Relaxed structures: Fm-3m MgSe(100) on F-43m GaAs(100)

2 cells of MgSe(100) on 2 of GaAs(100), with [010] along [001]; the film is strained by +3.6% and +3.6% in the plane and −1.8% along its normal. The learned potential PET-MAD placed the film on the substrate, for up to three pairs of terminations. DFT then relaxed up to 6 Å on each side of the interface, with the rest of the substrate held and the rest of the film rigid, and the same atoms of each slab alone.

The interface (16 As, 16 Ga, 14 Mg and 14 Se atoms), relaxed in r2SCAN+rVV10:
60
Lattice="3.9949 3.9949 0 -3.9949 3.9949 0 0 0 51.84" pbc="T T F"
Ga -3.994 3.994 6.517
As -0.006 2.286 6.612
As -0.003 5.702 6.611
Ga 1.994 1.995 8.119
Ga 1.993 5.991 8.118
As -2 3.992 9.567
As 1.999 3.991 9.566
Ga 0 0 10.974
Ga 0 3.995 10.974
As 0 1.998 12.387
As 0 5.992 12.387
Ga -1.998 1.998 13.799
Ga 1.998 1.998 13.799
As -1.998 3.995 15.211
As 1.997 3.995 15.211
Ga 0 0 16.624
Ga 0 3.995 16.624
As 0 1.998 18.036
As 0 5.992 18.036
Ga -1.998 1.998 19.449
Ga 1.998 1.998 19.449
As -1.998 3.995 20.861
As 1.997 3.995 20.861
Ga 0 0.002 22.277
Ga 0 3.996 22.26
As -0.002 2.012 23.677
As -0.002 5.982 23.677
Ga -2 2 25.096
Ga 1.995 2 25.097
As -2.256 3.998 26.525
As 2.248 3.998 26.526
Ga -0.004 3.998 27.212
Se -0.004 2.115 29.221
Mg -2.247 4.003 29.237
Mg 2.239 4.004 29.237
Se -0.005 5.887 29.221
Mg -0.003 2.099 31.88
Se -2.056 4.001 31.896
Se 2.048 4.001 31.897
Mg -0.004 5.908 31.879
Se -0.003 2.005 34.566
Mg -2 4.002 34.566
Mg 1.994 4.002 34.566
Se -0.003 6 34.566
Mg -0.003 2.005 37.242
Se -2 4.002 37.242
Se 1.994 4.002 37.242
Mg -0.003 6 37.242
Se -0.003 2.005 39.919
Mg -2 4.002 39.919
Mg 1.994 4.002 39.919
Se -0.003 6 39.919
Mg 0.006 2.009 42.649
Se -2.001 3.998 42.561
Se 1.994 3.998 42.561
Mg 0.006 6.004 42.649
Mg -1.998 4.005 45.147
Mg 1.997 4.005 45.147
Se -0.002 2 45.342
Se -0.002 5.995 45.342

The strained slab of Fm-3m MgSe(100) alone (14 Mg and 14 Se atoms), relaxed in r2SCAN+rVV10:
28
Lattice="3.9949 3.9949 0 -3.9949 3.9949 0 0 0 30.24" pbc="T T F"
Se -0.006 2.002 7.02
Se -0.006 5.997 7.02
Mg -2.004 4.003 7.216
Mg 1.991 4.003 7.216
Mg -0.002 2.006 9.714
Mg -0.002 6.001 9.714
Se -2.002 4 9.802
Se 1.993 4 9.802
Se -0.004 2.006 12.444
Mg -2.001 4.004 12.444
Mg 1.994 4.004 12.444
Se -0.004 6.001 12.444
Mg -0.004 2.006 15.12
Se -2.001 4.004 15.12
Se 1.994 4.004 15.12
Mg -0.004 6.001 15.12
Se -0.004 2.006 17.797
Mg -2.001 4.004 17.797
Mg 1.994 4.004 17.797
Se -0.004 6.001 17.797
Se -2.002 4 20.439
Se 1.993 4 20.439
Mg 0.005 2.01 20.527
Mg 0.005 6.005 20.527
Mg -1.999 4.006 23.025
Mg 1.996 4.006 23.025
Se -0.003 2.002 23.22
Se -0.003 5.997 23.22

The interface (16 As, 16 Ga, 14 Mg and 14 Se atoms), relaxed in r2SCAN+rVV10:
60
Lattice="3.9949 3.9949 0 -3.9949 3.9949 0 0 0 56" pbc="T T F"
As 0.002 5.972 7.067
Ga -1.498 5.989 8.852
Ga 1.494 5.989 8.859
As -1.999 3.994 10.179
As 1.998 3.991 10.18
Ga 0 0.022 11.612
Ga -0.001 3.974 11.611
As 0 1.998 13.027
As 0 5.992 13.027
Ga -1.998 1.998 14.439
Ga 1.998 1.998 14.439
As -1.998 3.995 15.852
As 1.997 3.995 15.852
Ga 0 0 17.264
Ga 0 3.995 17.264
As 0 1.998 18.677
As 0 5.992 18.677
Ga -1.998 1.998 20.089
Ga 1.998 1.998 20.089
As -1.998 3.995 21.501
As 1.997 3.995 21.501
Ga 0 0 22.914
Ga 0 3.995 22.914
As -0.027 1.998 24.335
As 0.019 5.993 24.32
Ga -1.988 5.994 25.693
Ga 1.973 5.994 25.797
As 2.05 3.942 27.176
As -1.945 4.05 27.175
Ga 0.056 0.487 28.525
Ga 0.056 3.511 28.524
As -0.674 1.999 30.196
Se -1.56 4.029 32.703
Se 2.434 3.97 32.703
Mg 0.528 2.002 32.775
Mg 0.465 5.999 32.908
Se 0.44 2.002 35.435
Mg -1.545 4.002 35.398
Mg 2.449 3.998 35.398
Se 0.453 5.997 35.472
Mg 0.45 2.002 38.112
Se -1.548 4 38.112
Se 2.448 4 38.112
Mg 0.45 5.997 38.112
Se 0.45 2.002 40.789
Mg -1.548 4 40.789
Mg 2.448 4 40.789
Se 0.45 5.997 40.789
Mg 0.45 2.002 43.465
Se -1.548 4 43.465
Se 2.448 4 43.465
Mg 0.45 5.997 43.465
Se 0.449 1.998 46.108
Se 0.449 5.993 46.108
Mg -1.539 4.004 46.195
Mg 2.456 4.004 46.195
Mg 0.453 2.005 48.693
Mg 0.453 6 48.693
Se -1.547 3.995 48.889
Se 2.448 3.995 48.889
